Relaxed surfaces of IrO3 (R-3c)

Miller indices refer to the conventional cell with roughly a = 4.8 Å, c = 12.7 Å. A slab's termination, or an adsorbate's site, needn't be the most stable one. Unless it was free, the lattice is the bulk crystal's, which may come from another functional.

A (11-20) slab (8 Ir and 24 O atoms), relaxed in RPBE:
32
Lattice="5.1929 0 0 0.4749 7.1582 0 0 0 23.5032" pbc="T T F"
O 5.368 4.273 6.504
O 0.537 6.464 6.504
O 0.119 1.79 7.362
Ir 5.115 0.007 8.09
Ir 0.315 3.572 8.09
O 3.455 0.492 8.787
O 1.975 3.087 8.787
O 0.356 5.369 8.864
O 0.954 0.472 9.57
O 4.476 3.107 9.57
O 2.953 5.369 9.762
Ir 2.856 3.603 10.534
Ir 3.049 7.135 10.534
O 2.715 1.79 11.173
O 1.204 4.085 11.357
O 4.702 6.653 11.357
O 3.8 4.085 12.146
O 2.105 6.653 12.146
O 0.119 1.79 12.331
Ir 0.26 3.603 12.969
Ir 5.646 7.135 12.969
O 0.356 5.369 13.742
O 3.551 0.472 13.933
O 1.88 3.107 13.933
O 2.953 5.369 14.639
O 0.859 0.492 14.716
O 4.572 3.087 14.716
Ir 2.519 0.007 15.414
Ir 2.911 3.572 15.414
O 2.715 1.79 16.141
O 2.772 4.273 16.999
O 3.133 6.464 16.999

A (11-20) slab with O added as an adsorbate (16 Ir and 49 O atoms), relaxed in RPBE with the first 32 atoms held:
65
Lattice="-4.7179 7.1582 0 -5.6678 -7.1582 0 0 0 23.5032" pbc="T T F"
O -5.492 -2.885 5.254
O -5.131 -0.694 5.254
O -5.017 4.273 5.254
O -4.656 6.464 5.254
O -5.549 -5.369 6.112
O -5.074 1.79 6.112
Ir -5.353 -3.586 6.84
Ir -5.27 0.007 6.84
Ir -0.077 0.007 6.84
Ir -4.878 3.572 6.84
O -3.693 -4.071 7.537
O -6.931 0.492 7.537
O -1.738 0.492 7.537
O -3.218 3.087 7.537
O -5.312 -1.79 7.614
O -4.837 5.369 7.614
O -6.385 -4.051 8.32
O -9.431 0.472 8.32
O -4.239 0.472 8.32
O -5.91 3.107 8.32
O -7.908 -1.79 8.512
O -2.715 -1.79 8.512
Ir -8.004 -3.556 9.284
Ir -7.812 -0.024 9.284
Ir -2.619 -0.024 9.284
Ir -7.53 3.603 9.284
O -7.671 1.79 9.923
O -2.478 1.79 9.923
O -4.464 -3.074 10.107
O -6.159 -0.505 10.107
O -0.966 -0.505 10.107
O -3.989 4.085 10.107
O -7.034 -3.077 10.881
O -8.762 -0.497 10.896
O -3.554 -0.512 10.898
O -6.583 4.131 10.854
O -5.064 1.785 11.007
O -5.549 -5.37 11.081
Ir -5.364 -3.559 11.729
Ir -5.205 -0.021 11.715
Ir -0.029 -0.022 11.733
Ir -4.979 3.575 11.714
O -5.306 -1.799 12.479
O -4.824 5.366 12.471
O -3.764 -4.054 12.633
O -1.646 0.441 12.698
O -6.809 0.496 12.681
O -3.353 3.088 12.688
O -7.929 -1.78 13.34
O -5.964 3.117 13.266
O -6.31 -4.101 13.432
O -2.628 -1.782 13.483
O -9.508 0.516 13.458
O -4.331 0.494 13.46
Ir -7.942 -3.566 14.123
Ir -7.845 0.016 14.148
Ir -2.683 0.028 14.207
Ir -2.825 -3.527 14.363
O -7.66 1.795 14.926
O -2.492 1.831 14.881
O -4.367 -3.023 15.026
O -8.036 -2.85 15.707
O -7.69 -0.719 15.716
O -6.454 4.063 15.684
O -2.631 -0.616 15.814

A (11-20) slab with O added as an adsorbate (16 Ir and 49 O atoms), relaxed in RPBE with the first 32 atoms held:
65
Lattice="-4.7179 7.1582 0 -5.6678 -7.1582 0 0 0 23.5032" pbc="T T F"
O -5.492 -2.885 5.254
O -5.131 -0.694 5.254
O -5.017 4.273 5.254
O -4.656 6.464 5.254
O -5.549 -5.369 6.112
O -5.074 1.79 6.112
Ir -5.353 -3.586 6.84
Ir -5.27 0.007 6.84
Ir -0.077 0.007 6.84
Ir -4.878 3.572 6.84
O -3.693 -4.071 7.537
O -6.931 0.492 7.537
O -1.738 0.492 7.537
O -3.218 3.087 7.537
O -5.312 -1.79 7.614
O -4.837 5.369 7.614
O -6.385 -4.051 8.32
O -9.431 0.472 8.32
O -4.239 0.472 8.32
O -5.91 3.107 8.32
O -7.908 -1.79 8.512
O -2.715 -1.79 8.512
Ir -8.004 -3.556 9.284
Ir -7.812 -0.024 9.284
Ir -2.619 -0.024 9.284
Ir -7.53 3.603 9.284
O -7.671 1.79 9.923
O -2.478 1.79 9.923
O -4.464 -3.074 10.107
O -6.159 -0.505 10.107
O -0.966 -0.505 10.107
O -3.989 4.085 10.107
O -7.071 -3.067 10.898
O -8.743 -0.514 10.898
O -3.585 -0.51 10.897
O -6.57 4.072 10.899
O -5.56 -5.366 11.002
O -5.057 1.789 11.124
Ir -5.415 -3.567 11.705
Ir -5.25 -0.028 11.724
Ir -0.005 0 11.714
Ir -4.91 3.608 11.738
O -5.329 -1.789 12.488
O -4.83 5.378 12.483
O -3.793 -4.067 12.673
O -6.841 0.488 12.669
O -1.641 0.495 12.664
O -3.293 3.197 12.731
O -2.703 -1.786 13.332
O -6.275 -4.131 13.414
O -9.525 0.536 13.366
O -4.35 0.477 13.484
O -5.809 3.083 13.476
O -7.878 -1.766 13.648
Ir -2.684 -0.005 14.127
Ir -7.471 3.583 14.134
Ir -7.882 -3.615 14.221
Ir -7.883 0.051 14.226
O -7.697 1.813 14.923
O -2.497 1.757 14.898
O -2.88 -2.861 15.716
O -2.515 -0.728 15.702
O -7.659 -3.106 15.867
O -8.469 -0.404 16.044
O -7.116 -0.583 16.075

A (11-20) slab with O2H added as an adsorbate (1 H, 16 Ir and 50 O atoms), relaxed in RPBE with the first 32 atoms held:
67
Lattice="-4.7179 7.1582 0 -5.6678 -7.1582 0 0 0 23.5032" pbc="T T F"
O -5.492 -2.885 5.254
O -5.131 -0.694 5.254
O -5.017 4.273 5.254
O -4.656 6.464 5.254
O -5.549 -5.369 6.112
O -5.074 1.79 6.112
Ir -5.353 -3.586 6.84
Ir -5.27 0.007 6.84
Ir -0.077 0.007 6.84
Ir -4.878 3.572 6.84
O -3.693 -4.071 7.537
O -6.931 0.492 7.537
O -1.738 0.492 7.537
O -3.218 3.087 7.537
O -5.312 -1.79 7.614
O -4.837 5.369 7.614
O -6.385 -4.051 8.32
O -9.431 0.472 8.32
O -4.239 0.472 8.32
O -5.91 3.107 8.32
O -7.908 -1.79 8.512
O -2.715 -1.79 8.512
Ir -8.004 -3.556 9.284
Ir -7.812 -0.024 9.284
Ir -2.619 -0.024 9.284
Ir -7.53 3.603 9.284
O -7.671 1.79 9.923
O -2.478 1.79 9.923
O -4.464 -3.074 10.107
O -6.159 -0.505 10.107
O -0.966 -0.505 10.107
O -3.989 4.085 10.107
O -7.04 -3.071 10.888
O -8.766 -0.509 10.898
O -3.556 -0.515 10.896
O -6.586 4.106 10.875
O -5.062 1.78 11.014
O -5.525 -5.369 11.091
Ir -5.379 -3.554 11.73
Ir -5.208 -0.016 11.712
Ir -0.034 -0.027 11.73
Ir -4.964 3.577 11.71
O -5.319 -1.784 12.482
O -4.858 5.356 12.494
O -3.796 -3.986 12.727
O -6.815 0.509 12.695
O -1.651 0.456 12.686
O -3.331 3.103 12.66
O -7.893 -1.785 13.337
O -5.888 2.993 13.305
O -6.317 -4.099 13.434
O -2.705 -1.761 13.478
O -9.516 0.496 13.467
O -4.334 0.513 13.451
Ir -7.956 -3.567 14.129
Ir -7.856 0.005 14.141
Ir -2.687 0.037 14.19
Ir -7.445 3.609 14.285
O -2.496 1.828 14.884
O -7.742 1.806 14.98
O -4.358 -3.059 15.288
O -6.424 4.121 15.625
O -8.066 -2.842 15.707
O -7.683 -0.703 15.722
O -2.61 -0.607 15.799
H -4.067 -4.676 16.226
O -4.662 -3.881 16.378

A (11-20) slab (16 Ir and 48 O atoms), relaxed in RPBE with the first 32 atoms held:
64
Lattice="-4.7179 7.1582 0 -5.6678 -7.1582 0 0 0 23.5032" pbc="T T F"
O -5.492 -2.885 5.254
O -5.131 -0.694 5.254
O -5.017 4.273 5.254
O -4.656 6.464 5.254
O -5.549 -5.369 6.112
O -5.074 1.79 6.112
Ir -5.353 -3.586 6.84
Ir -5.27 0.007 6.84
Ir -0.077 0.007 6.84
Ir -4.878 3.572 6.84
O -3.693 -4.071 7.537
O -6.931 0.492 7.537
O -1.738 0.492 7.537
O -3.218 3.087 7.537
O -5.312 -1.79 7.614
O -4.837 5.369 7.614
O -6.385 -4.051 8.32
O -9.431 0.472 8.32
O -4.239 0.472 8.32
O -5.91 3.107 8.32
O -7.908 -1.79 8.512
O -2.715 -1.79 8.512
Ir -8.004 -3.556 9.284
Ir -7.812 -0.024 9.284
Ir -2.619 -0.024 9.284
Ir -7.53 3.603 9.284
O -7.671 1.79 9.923
O -2.478 1.79 9.923
O -4.464 -3.074 10.107
O -6.159 -0.505 10.107
O -0.966 -0.505 10.107
O -3.989 4.085 10.107
O -7.061 -3.073 10.898
O -8.756 -0.506 10.896
O -3.562 -0.505 10.897
O -6.586 4.085 10.897
O -5.55 -5.369 11.085
O -5.075 1.789 11.084
Ir -5.409 -3.556 11.719
Ir -5.215 -0.024 11.719
Ir -0.023 -0.025 11.719
Ir -4.933 3.603 11.72
O -5.309 -1.791 12.49
O -4.836 5.368 12.494
O -3.789 -4.054 12.683
O -6.835 0.473 12.684
O -1.643 0.469 12.684
O -3.314 3.107 12.685
O -7.902 -1.792 13.389
O -2.712 -1.792 13.39
O -6.287 -4.071 13.467
O -9.529 0.485 13.47
O -4.336 0.489 13.467
O -5.814 3.089 13.468
Ir -7.947 -3.588 14.165
Ir -7.867 0.003 14.163
Ir -2.676 0.003 14.164
Ir -7.476 3.569 14.164
O -7.674 1.788 14.892
O -2.479 1.788 14.89
O -2.896 -2.887 15.749
O -7.717 -0.695 15.749
O -8.076 -2.886 15.751
O -2.543 -0.695 15.751

A (11-20) slab with N added as an adsorbate (6 Ir, 1 N and 18 O atoms), relaxed in RPBE with the first 13 atoms held:
25
Lattice="5.1929 0 0 0.4749 7.1582 0 0 0 21.0284" pbc="T T F"
O 5.363 4.28 5.26
O 0.542 6.457 5.26
O 0.119 1.79 6.118
Ir 5.142 0.001 6.846
Ir 0.289 3.578 6.846
O 3.492 0.518 7.566
O 1.938 3.061 7.566
O 0.356 5.369 7.64
O 0.966 0.468 8.357
O 4.465 3.112 8.357
O 2.953 5.369 8.539
Ir 2.596 0 9.264
Ir 2.834 3.579 9.264
O 4.731 6.738 10.082
O 1.206 4.015 10.177
O 2.752 1.77 10.273
O 4.909 1.989 10.9
O 2.093 6.706 10.906
O 3.731 4.277 10.967
N 3.597 1.723 11.386
Ir 5.153 0.106 11.694
Ir 5.39 3.845 11.725
O 0.537 5.531 12.528
O 5.214 0.788 13.296
O 0.261 3.094 13.287

A (11-20) slab with N added as an adsorbate (6 Ir, 1 N and 18 O atoms), relaxed in RPBE with the first 13 atoms held:
25
Lattice="5.1929 0 0 0.4749 7.1582 0 0 0 21.0284" pbc="T T F"
O 5.363 4.28 5.26
O 0.542 6.457 5.26
O 0.119 1.79 6.118
Ir 5.142 0.001 6.846
Ir 0.289 3.578 6.846
O 3.492 0.518 7.566
O 1.938 3.061 7.566
O 0.356 5.369 7.64
O 0.966 0.468 8.357
O 4.465 3.112 8.357
O 2.953 5.369 8.539
Ir 2.596 0 9.264
Ir 2.834 3.579 9.264
O 2.673 1.798 9.996
O 1.21 4.131 10.078
O 4.69 6.711 10.171
O 5.245 1.772 10.911
O 3.788 4.032 10.948
O 2.154 6.637 10.978
Ir 0.263 3.535 11.665
Ir 0.492 7.118 11.697
O 5.445 5.388 12.474
N 1.502 3.139 12.913
O 5.184 0.762 13.253
O 2.141 3.019 13.874

A (11-20) slab (6 Ir and 18 O atoms), relaxed in RPBE with the first 13 atoms held:
24
Lattice="5.1929 0 0 0.4749 7.1582 0 0 0 21.0284" pbc="T T F"
O 5.363 4.28 5.26
O 0.542 6.457 5.26
O 0.119 1.79 6.118
Ir 5.142 0.001 6.846
Ir 0.289 3.578 6.846
O 3.492 0.518 7.566
O 1.938 3.061 7.566
O 0.356 5.369 7.64
O 0.966 0.468 8.357
O 4.465 3.112 8.357
O 2.953 5.369 8.539
Ir 2.596 0 9.264
Ir 2.834 3.579 9.264
O 2.716 1.789 9.99
O 1.202 4.043 10.169
O 4.704 6.691 10.17
O 0.119 1.79 10.895
O 3.731 4.099 10.96
O 2.174 6.638 10.96
Ir 0.05 0.001 11.684
Ir 5.38 3.581 11.685
O 5.549 5.37 12.41
O 5.113 0.701 13.271
O 0.298 2.882 13.273

A (11-20) slab with O added as an adsorbate (6 Ir and 19 O atoms), relaxed in RPBE with the first 13 atoms held:
25
Lattice="5.1929 0 0 0.4749 7.1582 0 0 0 21.0284" pbc="T T F"
O 5.363 4.28 5.26
O 0.542 6.457 5.26
O 0.119 1.79 6.118
Ir 5.142 0.001 6.846
Ir 0.289 3.578 6.846
O 3.492 0.518 7.566
O 1.938 3.061 7.566
O 0.356 5.369 7.64
O 0.966 0.468 8.357
O 4.465 3.112 8.357
O 2.953 5.369 8.539
Ir 2.596 0 9.264
Ir 2.834 3.579 9.264
O 2.738 1.79 9.945
O 4.702 6.704 10.089
O 1.22 4.05 10.181
O 2.049 6.718 10.813
O 0.176 1.826 10.94
O 3.757 4.121 10.956
Ir 5.404 3.641 11.719
Ir 5.151 0.113 11.838
O 3.558 0.569 12.409
O 0.366 5.453 12.416
O 0.922 0.607 13.232
O 0.321 2.962 13.303

A (11-20) slab with O added as an adsorbate (6 Ir and 19 O atoms), relaxed in RPBE with the first 13 atoms held:
25
Lattice="5.1929 0 0 0.4749 7.1582 0 0 0 21.0284" pbc="T T F"
O 5.363 4.28 5.26
O 0.542 6.457 5.26
O 0.119 1.79 6.118
Ir 5.142 0.001 6.846
Ir 0.289 3.578 6.846
O 3.492 0.518 7.566
O 1.938 3.061 7.566
O 0.356 5.369 7.64
O 0.966 0.468 8.357
O 4.465 3.112 8.357
O 2.953 5.369 8.539
Ir 2.596 0 9.264
Ir 2.834 3.579 9.264
O 2.715 1.785 9.976
O 1.2 4.06 10.087
O 4.71 6.677 10.162
O 3.76 4.065 10.9
O 5.307 1.775 10.97
O 2.163 6.636 10.974
Ir 0.246 3.546 11.671
Ir 0.494 7.105 11.699
O 0.366 5.295 12.432
O 1.515 2.916 13.154
O 4.903 0.571 13.286
O 0.204 2.835 13.535

A (11-20) slab with OH added as an adsorbate (1 H, 6 Ir and 19 O atoms), relaxed in RPBE with the first 13 atoms held:
26
Lattice="5.1929 0 0 0.4749 7.1582 0 0 0 21.0284" pbc="T T F"
O 5.363 4.28 5.26
O 0.542 6.457 5.26
O 0.119 1.79 6.118
Ir 5.142 0.001 6.846
Ir 0.289 3.578 6.846
O 3.492 0.518 7.566
O 1.938 3.061 7.566
O 0.356 5.369 7.64
O 0.966 0.468 8.357
O 4.465 3.112 8.357
O 2.953 5.369 8.539
Ir 2.596 0 9.264
Ir 2.834 3.579 9.264
O 2.76 1.788 9.953
O 4.695 6.659 10.087
O 1.22 4.022 10.198
O 2.037 6.744 10.819
O 0.237 1.812 11.004
O 3.754 4.132 10.951
Ir 5.384 3.632 11.721
Ir 5.147 0.044 11.798
O 0.424 5.405 12.437
O 3.62 0.576 12.451
O 5.297 2.969 13.331
O 0.971 0.35 13.415
H 0.958 1.311 13.619

A (11-20) slab with OH added as an adsorbate (1 H, 6 Ir and 19 O atoms), relaxed in RPBE with the first 13 atoms held:
26
Lattice="5.1929 0 0 0.4749 7.1582 0 0 0 21.0284" pbc="T T F"
O 5.363 4.28 5.26
O 0.542 6.457 5.26
O 0.119 1.79 6.118
Ir 5.142 0.001 6.846
Ir 0.289 3.578 6.846
O 3.492 0.518 7.566
O 1.938 3.061 7.566
O 0.356 5.369 7.64
O 0.966 0.468 8.357
O 4.465 3.112 8.357
O 2.953 5.369 8.539
Ir 2.596 0 9.264
Ir 2.834 3.579 9.264
O 2.722 1.789 9.972
O 1.24 4.015 10.192
O 4.709 6.709 10.151
O 0.137 1.771 10.941
O 3.81 4.076 10.887
O 2.159 6.63 10.956
Ir 0.498 7.108 11.707
Ir 0.239 3.496 11.781
H 2.644 3.57 12.194
O 5.527 5.325 12.403
O 1.936 3.065 12.653
O 5.026 0.644 13.279
O 4.698 2.918 13.271

A (11-20) slab (10 Ir and 30 O atoms), relaxed in r2SCAN:
40
Lattice="5.0763 0 0 0.5234 6.9719 0 0 0 25.5857" pbc="T T F"
O 2.458 0.721 6.489
O 2.88 2.765 6.489
O 2.931 5.229 7.269
Ir 2.719 3.494 8.041
Ir 3.142 6.963 8.041
O 1.076 3.987 8.668
O 4.785 6.47 8.668
O 2.669 1.743 8.844
O 3.723 3.996 9.489
O 2.138 6.461 9.489
O 0.131 1.743 9.587
Ir 0.003 0.031 10.415
Ir 5.335 3.455 10.415
O 0.393 5.229 11.059
O 3.446 0.536 11.2
O 1.892 2.95 11.2
O 0.911 0.561 11.989
O 4.427 2.925 11.989
O 2.931 5.229 12.018
Ir 2.538 0 12.793
Ir 2.8 3.486 12.793
O 2.669 1.743 13.568
O 1.172 4.047 13.597
O 4.689 6.411 13.597
O 3.708 4.022 14.386
O 2.153 6.436 14.386
O 0.131 1.743 14.526
Ir 0.265 3.517 15.171
Ir 5.596 6.941 15.171
O 0.393 5.229 15.998
O 3.461 0.511 16.097
O 1.877 2.975 16.097
O 2.931 5.229 16.742
O 0.815 0.501 16.917
O 4.523 2.985 16.917
Ir 2.457 0.008 17.544
Ir 2.881 3.478 17.544
O 2.669 1.743 18.316
O 2.72 4.206 19.096
O 3.141 6.251 19.096

A (10-14) slab (10 Ir and 30 O atoms), relaxed in r2SCAN:
40
Lattice="4.8075 0 0 0 6.9915 0 0 0 26.1823" pbc="T T F"
O 1.909 0.923 6.501
O 2.898 4.418 6.501
Ir 2.394 0.671 8.116
Ir 2.414 4.167 8.116
O 3.202 2.423 8.194
O 1.606 5.918 8.194
O 3.99 0.029 8.761
O 0.818 3.525 8.761
O 1.52 1.095 9.655
O 3.288 4.59 9.655
Ir 4.771 0.413 10.592
O 4.075 2.173 10.556
Ir 0.037 3.908 10.592
O 0.733 5.669 10.556
O 1.611 3.282 11.4
O 3.197 6.778 11.4
O 0.81 0.807 12.249
O 3.998 4.303 12.249
Ir 2.404 0.19 13.091
O 3.152 1.938 13.091
Ir 2.404 3.686 13.091
O 1.655 5.434 13.091
O 0.81 3.069 13.933
O 3.998 6.564 13.933
O 1.611 0.594 14.783
O 3.197 4.09 14.783
O 4.075 1.702 15.626
Ir 4.771 3.463 15.591
O 0.733 5.198 15.626
Ir 0.037 6.959 15.591
O 1.52 2.781 16.528
O 3.288 6.277 16.528
O 0.818 0.351 17.422
O 3.99 3.847 17.422
O 3.202 1.453 17.989
O 1.606 4.949 17.989
Ir 2.394 3.204 18.066
Ir 2.414 6.7 18.066
O 1.909 2.953 19.681
O 2.898 6.449 19.681

A (10-11) slab (6 Ir and 18 O atoms), relaxed in r2SCAN with the first 10 atoms held:
24
Lattice="4.8075 0 0 -2.4038 4.4711 0 0 0 25.5734" pbc="T T F"
O -0.753 1.441 10.498
O -1.578 3.879 11.118
Ir 0 2.882 11.487
O 1.578 1.885 11.857
O 0.753 4.323 12.477
O -0.825 2.289 13.097
Ir 2.404 1.292 13.466
O 0.825 0.295 13.836
O 1.651 2.733 14.456
O 3.229 0.7 15.076
O 1.867 1.857 6.079
Ir 2.473 1.596 7.639
O 3.945 0.492 7.813
O -1.551 3.102 8.386
O 1.54 1.093 9.124
Ir 2.399 4.462 9.532
O 0.835 3.454 9.847
Ir 2.373 4.165 15.453
O -0.793 3.251 15.9
O 0.786 1.133 16.48
O 1.542 3.551 17.011
Ir -0.072 2.476 17.445
O 3.27 1.552 17.681
O 0.292 2.898 19.055

A (21-31) slab (14 Ir and 42 O atoms), relaxed in r2SCAN with the first 24 atoms held:
56
Lattice="5.0763 0 0 -1.7531 10.7305 0 0 0 27.5481" pbc="T T F"
O 1.436 8.757 11.554
Ir 0 1.077 11.7
O 1.887 4.127 11.845
O 2.931 6.543 12.137
O 3.451 1.794 12.382
Ir 3.062 8.41 12.48
O -0.651 4.296 12.579
O 3.192 10.277 12.824
O 0.912 1.963 13.115
Ir 2.8 5.013 13.261
O -0.389 8.063 13.407
O 0.654 10.479 13.699
O 1.174 5.73 13.943
Ir 2.538 1.615 14.042
O 2.149 8.232 14.141
O 2.669 3.483 14.386
O 3.712 5.898 14.677
Ir 0.523 8.949 14.823
O 4.164 1.268 14.969
O 0.131 3.684 15.261
O -1.102 9.666 15.505
Ir 0.262 5.551 15.604
O 1.626 1.437 15.703
O 0.393 7.419 15.947
O 2.893 5.41 7.199
O 2.483 1.59 8.271
Ir 2.897 5.774 8.867
O -0.582 6.835 8.875
O 0.44 9.385 8.939
O 1.287 4.831 9.318
O 2.107 7.355 9.334
Ir 2.561 0.359 9.432
O 3.685 4.55 9.962
O 4.276 0.208 10.128
Ir 0.417 7.809 10.187
O 0.173 2.6 10.541
O -1.139 8.645 10.842
Ir 0.313 4.471 10.929
O 1.751 0.448 11.067
O 0.359 6.333 11.335
Ir 0.013 2.136 16.376
O 1.331 9.865 16.374
O 1.85 5.146 16.566
O 2.766 7.636 16.608
O 3.349 2.812 17.03
Ir 3.005 9.513 17.051
O -0.753 5.531 17.237
O -0.099 0.617 17.562
Ir 2.718 6.308 17.869
O 0.814 3.02 17.953
O 1.201 6.624 18.64
Ir 2.53 2.979 18.651
O 3.485 8.909 18.745
O 3.686 7.554 19.038
O 2.947 4.657 19.155
O 2.56 1.799 19.871
